Relaxed point defects in ScAl3N4 (Cm)

Each is one defect in a periodic cell, named by the atoms that it adds and removes. Nearby atoms may have rearranged, and its site needn't be the most stable one. Unless it was free, the lattice is the bulk crystal's, which may come from another functional.

One interstitial Be atom (Al27BeN36Sc9, charge +2), loosely relaxed in r2SCAN:
73
Lattice="0 -9.6155 0 8.8607 0 4.8887 -8.4851 -4.8078 4.9062" pbc="T T T"
N 0.008 -8.017 1.229
N 0.035 -4.809 1.193
N 0.035 -1.609 1.193
Al 1.695 -8.014 2.024
Al 1.701 -4.789 2.021
Al 1.701 -1.627 2.021
Al -1.408 -8.016 2.43
Al 4.268 -6.318 2.367
Al -1.391 -4.822 2.359
Al -1.391 -1.595 2.359
Al 4.268 -0.1 2.367
N 4.604 -8.016 3.313
N -1.305 -9.631 3.427
N -1.305 -6.402 3.427
N 4.496 -4.801 3.382
N -1.248 -3.209 3.352
N 4.495 -1.617 3.382
N -4.586 -3.208 3.83
N -4.499 -9.637 3.918
N 1.277 -8.016 3.886
N -4.5 -6.394 3.917
N 1.243 -4.815 3.876
N 1.244 -1.599 3.877
Al -5.469 -11.214 4.377
Al 0.344 -9.615 4.39
Al -5.421 -8.016 4.415
Al 0.346 -6.416 4.389
Al -5.469 -4.819 4.378
Al 6.124 -4.812 4.386
Al 0.35 -3.207 4.391
Al 6.123 -1.603 4.385
Al 6.204 -8.016 4.531
Sc -2.746 -3.209 4.672
Sc -8.47 -11.224 4.909
Sc -2.684 -9.672 4.949
Sc 3.125 -8.016 4.871
Sc -2.686 -6.361 4.949
Sc -8.47 -4.809 4.908
Sc 3.059 -4.813 4.885
Sc 3.06 -1.606 4.886
N 3.135 -9.602 6.096
N -2.667 -8.017 6.093
N 3.135 -6.431 6.095
N 3.119 -3.21 6.078
N -2.656 -11.408 6.193
N -2.656 -4.627 6.193
N -5.855 -11.215 6.32
N -0.04 -9.607 6.32
N -5.821 -8.016 6.337
N -0.04 -6.425 6.32
N -5.856 -4.815 6.321
N 5.748 -4.816 6.315
N -0.003 -3.208 6.338
N 5.749 -1.599 6.314
N 5.742 -8.017 6.367
Al 4.815 -9.629 6.94
Al -0.974 -8.016 6.922
Al 4.816 -6.405 6.939
Al 4.803 -3.207 6.857
Al -0.848 -11.203 6.953
Al -0.846 -4.83 6.951
Be -2.733 -12.825 7.052
Al 1.699 -9.598 7.271
Al -4.114 -8.017 7.276
Al 1.699 -6.437 7.27
Al 1.715 -3.21 7.277
N 1.78 -11.21 8.267
N 1.82 -8.017 8.293
N 1.781 -4.825 8.267
N -1.439 -14.406 8.78
N -1.44 -11.241 8.782
N -1.465 -8.015 8.765
Sc 0.364 -8.017 9.766

One interstitial Be atom (Al27BeN36Sc9, charge -2, atomic moments summing to 1 μB), relaxed in r2SCAN:
73
Lattice="0 -9.6155 0 8.8607 0 4.8887 -8.4851 -4.8078 4.9062" pbc="T T T"
Sc 0.043 -6.395 0.041
N 0.045 -8.019 1.222
N 0.029 -1.62 1.221
N 0.024 -4.798 1.251
Al 1.717 -8.027 2.04
Al 1.702 -4.787 2.042
Al 1.703 -1.62 2.03
Al -1.413 -11.207 2.425
Al -1.389 -8.017 2.406
Al -1.444 -4.834 2.45
Al 4.214 -9.694 2.496
N 4.601 -7.93 3.318
N -1.173 -3.203 3.348
N -1.243 -9.591 3.388
N -1.255 -6.454 3.402
N 4.506 -4.786 3.379
N 4.561 -1.696 3.369
N -4.669 -3.207 3.787
N -4.536 -9.602 3.909
N 1.263 -8 3.891
N -4.55 -6.436 3.882
N 1.271 -4.826 3.893
N 1.244 -1.604 3.875
N 7.104 -6.356 3.956
N 7.09 -0.044 3.965
Al -5.442 -11.201 4.363
Al 0.359 -9.611 4.39
Al -5.435 -8.017 4.407
Al 6.231 -8 4.421
Al 0.343 -6.419 4.403
Al -5.45 -4.833 4.351
Al 6.132 -4.802 4.39
Al 0.374 -3.209 4.407
Al 6.145 -1.626 4.392
Sc -2.774 -3.226 4.58
Sc 3.093 -11.133 4.824
Sc 3.141 -8.102 4.822
Sc -2.666 -9.773 4.881
Sc -2.702 -6.245 4.9
Sc -8.43 -4.826 4.924
Sc 3.089 -4.819 4.892
Sc 8.828 -3.217 4.893
N -2.665 -8.03 6.028
N 3.111 -3.184 6.036
N 3.118 -6.448 6.083
N -2.663 -11.381 6.229
N 3.125 -9.609 6.177
N -5.851 -11.207 6.323
N -0.044 -9.631 6.326
N -5.825 -8.017 6.341
N 5.76 -8.017 6.331
N -0.061 -6.4 6.331
N -5.869 -4.824 6.285
N 5.713 -4.806 6.296
N -2.726 -4.653 6.281
N 0.06 -3.211 6.324
N 5.742 -1.609 6.309
Al 4.767 -3.197 6.85
Al 4.814 -9.622 6.947
Al -1.011 -8.019 6.885
Al 4.794 -6.423 6.921
Be -2.742 -12.819 7.017
Al -0.92 -11.278 6.984
Al -0.95 -4.752 6.991
Al -4.065 -8.03 7.229
Al -4.188 -11.11 7.266
Al 1.671 -9.607 7.288
Al 1.678 -6.436 7.256
Al 1.74 -3.203 7.27
N 1.78 -11.211 8.288
N 1.775 -8.013 8.312
N 1.787 -4.831 8.251
N -1.45 -8.028 8.757

One interstitial Be atom (Al27BeN36Sc9, charge -4), loosely relaxed in r2SCAN:
73
Lattice="0 -9.6155 0 8.8607 0 4.8887 -8.4851 -4.8078 4.9062" pbc="T T T"
Sc 0.146 -9.583 0.09
N -0.249 -7.885 1.168
N -0.099 -1.643 1.246
N -0.098 -4.679 1.311
N 2.662 -3.114 1.47
Al 1.603 -7.812 2.009
Al 1.628 -4.698 2.028
Al 1.645 -1.493 2.032
Al -1.449 -11.243 2.501
Al 4.448 -6.726 2.517
Al -1.512 -4.767 2.476
Al -1.426 -7.958 2.578
N 4.529 -4.901 3.349
N -1.341 -9.628 3.471
N -1.424 -6.331 3.55
N -1.435 -3.203 3.532
N 4.828 -1.791 3.532
N -4.653 -12.757 3.749
N 1.006 -7.963 3.824
N 5.014 -7.991 3.766
N -4.661 -6.381 3.812
N 1.132 -11.221 3.862
N -4.531 -9.588 3.877
N 1.19 -4.783 3.895
N 7.133 -0.074 3.961
Al -5.512 -11.16 4.295
Al -5.507 -4.743 4.306
Al 0.286 -9.603 4.399
Al -5.445 -8.001 4.402
Al 6.169 -4.856 4.377
Al 0.248 -3.189 4.435
Sc 3.107 -8.104 4.521
Al 0.245 -6.375 4.455
Al 6.333 -1.709 4.571
Sc 3.125 -1.491 4.634
Al 6.535 -7.948 4.732
Sc 3.075 -4.848 4.825
Sc -8.449 -8.002 4.905
Sc -8.302 -11.078 4.957
Sc -2.748 -9.682 4.957
Sc -2.932 -12.975 5.111
Sc -2.902 -6.269 5.075
N -6.491 -14.303 5.941
N 3.158 -3.151 5.922
N -6.257 -11.009 6.015
N 3.151 -9.59 6.002
N 3.161 -6.513 5.96
N -2.642 -8.016 6.096
N -2.642 -11.285 6.179
N 0.08 -12.752 6.335
N -0.042 -9.612 6.309
N -2.149 -4.844 6.255
N 5.703 -4.806 6.307
N 5.77 -11.206 6.402
N 0.103 -6.513 6.361
N 5.798 -7.999 6.528
Be -5.133 -14.03 6.722
Al 4.803 -9.58 6.899
Al -0.94 -8.015 6.916
Al 4.779 -6.443 6.883
Al 4.773 -3.167 6.851
Al -0.916 -11.24 6.967
Al -0.534 -4.828 7.058
Al 1.708 -9.6 7.169
Al 1.802 -6.491 7.203
Al 1.779 -3.137 7.153
Al -4.03 -8.053 7.33
Al -3.262 -4.83 7.755
N 1.796 -11.182 8.141
N 1.692 -4.804 8.063
N 1.836 -8.056 8.276
N -1.263 -11.142 8.822
N -1.347 -8.097 8.786

One interstitial Be atom (Al27BeN36Sc9, charge -3, atomic moments summing to 0.5 μB), loosely relaxed in r2SCAN:
73
Lattice="0 -9.6155 0 8.8607 0 4.8887 -8.4851 -4.8078 4.9062" pbc="T T T"
Sc 0.134 -9.594 0.095
N -0.207 -7.903 1.186
N -0.124 -1.66 1.228
N -0.077 -4.69 1.301
N 2.66 -3.125 1.469
Al 1.598 -7.833 2.037
Al 1.643 -4.71 2.03
Al 1.592 -1.574 2.001
Al -1.472 -11.243 2.483
Al 4.403 -6.7 2.494
Al -1.491 -4.772 2.47
Al -1.42 -7.97 2.573
N 4.512 -4.883 3.352
N -1.333 -9.64 3.464
N -1.412 -6.341 3.538
N -1.422 -3.195 3.521
N 4.754 -1.696 3.468
N -4.652 -12.784 3.77
N 1.182 -11.211 3.848
N 1.027 -7.971 3.849
N 4.992 -7.97 3.753
N -4.65 -6.389 3.822
N -4.528 -9.593 3.883
N 1.192 -4.783 3.897
N 7.12 -0.057 3.942
Al -5.497 -11.167 4.309
Al -5.528 -4.775 4.288
Al 0.292 -9.606 4.402
Al -5.447 -8.008 4.409
Al 6.15 -4.858 4.381
Al 0.26 -3.184 4.429
Al 0.25 -6.379 4.456
Al 6.282 -1.69 4.537
Sc 3.108 -8.078 4.568
Al 6.511 -7.935 4.723
Sc 3.123 -1.519 4.709
Sc 3.067 -4.847 4.832
Sc -8.298 -11.094 4.962
Sc -2.741 -9.676 4.956
Sc -2.914 -12.962 5.093
Sc -2.879 -6.279 5.06
N 3.163 -3.162 5.949
N -6.456 -14.378 5.986
N 3.142 -9.581 6.015
N 3.164 -6.505 5.978
N -6.201 -11.036 6.057
N -2.65 -8.011 6.097
N -2.657 -11.282 6.182
N -2.112 -4.831 6.213
N 0.094 -12.737 6.333
N -0.049 -9.615 6.313
N 5.711 -4.81 6.318
N 5.744 -11.208 6.38
N 0.109 -6.514 6.365
N 5.803 -8.004 6.52
Be -5.094 -13.954 6.652
Al 4.8 -9.578 6.909
Al -0.949 -8.011 6.908
Al 4.791 -6.443 6.893
Al 4.783 -3.184 6.868
Al -0.926 -11.238 6.97
Al -0.511 -4.821 7.041
Al 1.699 -9.598 7.185
Al 1.798 -6.498 7.214
Al 1.778 -3.13 7.174
Al -4.046 -8.036 7.321
Al -3.191 -4.762 7.716
N 1.688 -4.802 8.084
N 1.807 -11.178 8.161
N 1.826 -8.055 8.291
N -1.262 -11.138 8.833
N -1.409 -8.078 8.773
Sc 0.365 -8.017 9.77

One interstitial Be atom (Al27BeN36Sc9, charge -1, atomic moments summing to 0.5 μB), loosely relaxed in r2SCAN:
73
Lattice="0 -9.6155 0 8.8607 0 4.8887 -8.4851 -4.8078 4.9062" pbc="T T T"
Sc 0.043 -6.397 0.031
Sc 0.041 -0.019 0.026
N 0.053 -8.017 1.227
N 0.025 -4.793 1.232
N 0.033 -1.621 1.226
Al 1.725 -8.016 2.038
Al 1.699 -4.784 2.03
Al 1.705 -1.631 2.029
Al -1.412 -11.202 2.425
Al -1.389 -8.018 2.401
Al -1.428 -4.83 2.441
N 4.549 -8.015 3.303
N -1.165 -3.197 3.348
N -1.245 -9.586 3.396
N -1.24 -6.456 3.398
N 4.492 -4.793 3.387
N 4.493 -1.625 3.392
N -4.663 -3.211 3.797
N 1.273 -11.204 3.884
N -4.539 -9.599 3.89
N 1.304 -8.016 3.9
N -4.544 -6.431 3.887
N 1.271 -4.823 3.886
N 7.089 -6.364 3.956
N 7.086 -0.05 3.957
Al -5.443 -11.199 4.357
Al 0.354 -9.608 4.401
Al -5.435 -8.017 4.408
Al 6.228 -8.014 4.414
Al 0.355 -6.424 4.402
Al -5.449 -4.834 4.358
Al 6.126 -4.805 4.394
Al 0.374 -3.205 4.408
Al 6.129 -1.613 4.397
Sc -2.759 -3.217 4.579
Sc 3.074 -11.213 4.889
Sc -2.676 -9.76 4.895
Sc 3.155 -8.02 4.872
Sc -2.683 -6.257 4.886
Sc 3.076 -4.825 4.889
Sc 8.82 -3.21 4.883
N -2.686 -8.01 6.046
N 3.124 -9.604 6.107
N 3.119 -6.436 6.106
N 3.112 -3.211 6.062
N -2.678 -11.386 6.24
N -2.676 -4.653 6.247
N -5.855 -11.205 6.314
N -0.053 -9.627 6.326
N -5.822 -8.015 6.344
N 5.75 -8.016 6.321
N -0.056 -6.405 6.328
N -5.853 -4.826 6.315
N 5.719 -4.809 6.303
N 0.063 -3.207 6.328
N 5.729 -1.611 6.312
Al 4.815 -9.62 6.937
Al -1.022 -8.015 6.888
Al 4.81 -6.412 6.934
Al 4.78 -3.211 6.862
Be -2.733 -12.824 7.015
Al -0.926 -11.274 6.986
Al -0.924 -4.757 6.987
Al -4.082 -8.017 7.245
Al -4.205 -11.123 7.263
Al 1.668 -9.603 7.272
Al 1.664 -6.434 7.271
Al -4.204 -4.91 7.266
Al 1.731 -3.21 7.291
N 1.785 -11.202 8.27
N 1.78 -8.019 8.301
N 1.786 -4.835 8.268
N -1.479 -8.016 8.758

One interstitial Be atom (Al27BeN36Sc9, charge +1, atomic moments summing to 0.6 μB), loosely relaxed in r2SCAN:
73
Lattice="0 -9.6155 0 8.8607 0 4.8887 -8.4851 -4.8078 4.9062" pbc="T T T"
Sc 0.027 -6.413 0.014
N 0.027 -8.017 1.232
N 0.037 -4.804 1.201
N 0.039 -1.613 1.201
Al 1.711 -8.016 2.027
Al 1.704 -4.785 2.024
Al 1.705 -1.631 2.025
Al -1.401 -8.018 2.421
Al 4.28 -6.313 2.374
Al -1.395 -4.824 2.376
Al -1.393 -1.595 2.376
Al 4.281 -0.103 2.374
N 4.589 -8.015 3.315
N -1.224 -3.209 3.338
N -1.282 -9.617 3.412
N -1.283 -6.418 3.411
N 4.499 -4.792 3.389
N 4.499 -1.623 3.391
N -4.648 -3.207 3.799
N -4.518 -9.622 3.909
N 7.062 -9.613 3.912
N 1.289 -8.016 3.889
N -4.519 -6.411 3.907
N 7.061 -6.418 3.912
N 1.249 -4.815 3.88
N 1.249 -1.6 3.88
Al -5.465 -11.204 4.367
Al 0.348 -9.614 4.39
Al -5.424 -8.017 4.413
Al 0.349 -6.418 4.39
Al -5.464 -4.828 4.367
Al 6.13 -4.812 4.392
Al 0.343 -3.208 4.403
Al 6.131 -1.603 4.393
Al 6.207 -8.016 4.514
Sc -2.786 -3.211 4.6
Sc -2.679 -9.732 4.925
Sc 3.131 -8.016 4.878
Sc -2.68 -6.297 4.923
Sc -8.457 -4.813 4.92
Sc 3.06 -4.817 4.884
Sc 3.06 -1.602 4.884
N 3.132 -9.604 6.098
N -2.674 -8.015 6.057
N 3.132 -6.431 6.099
N 3.11 -3.209 6.064
N -2.641 -11.403 6.243
N -2.64 -4.632 6.245
N -5.847 -11.211 6.32
N -0.042 -9.609 6.32
N -5.816 -8.016 6.343
N -0.041 -6.423 6.319
N -5.846 -4.821 6.32
N 5.741 -4.812 6.314
N 5.743 -1.605 6.315
N 5.738 -8.017 6.36
N 0.013 -3.209 6.351
Al 4.813 -9.629 6.944
Al -0.997 -8.016 6.904
Al 4.813 -6.404 6.943
Al 4.787 -3.208 6.854
Be -2.763 -12.824 7.015
Al -0.868 -11.213 6.966
Al -0.867 -4.819 6.966
Al 1.689 -9.598 7.27
Al -4.093 -8.016 7.261
Al 1.688 -6.436 7.27
Al 1.721 -3.21 7.285
N 1.776 -11.204 8.268
N 1.808 -8.017 8.294
N 1.777 -4.831 8.268
N -1.467 -8.015 8.761
Sc 0.359 -8.017 9.768
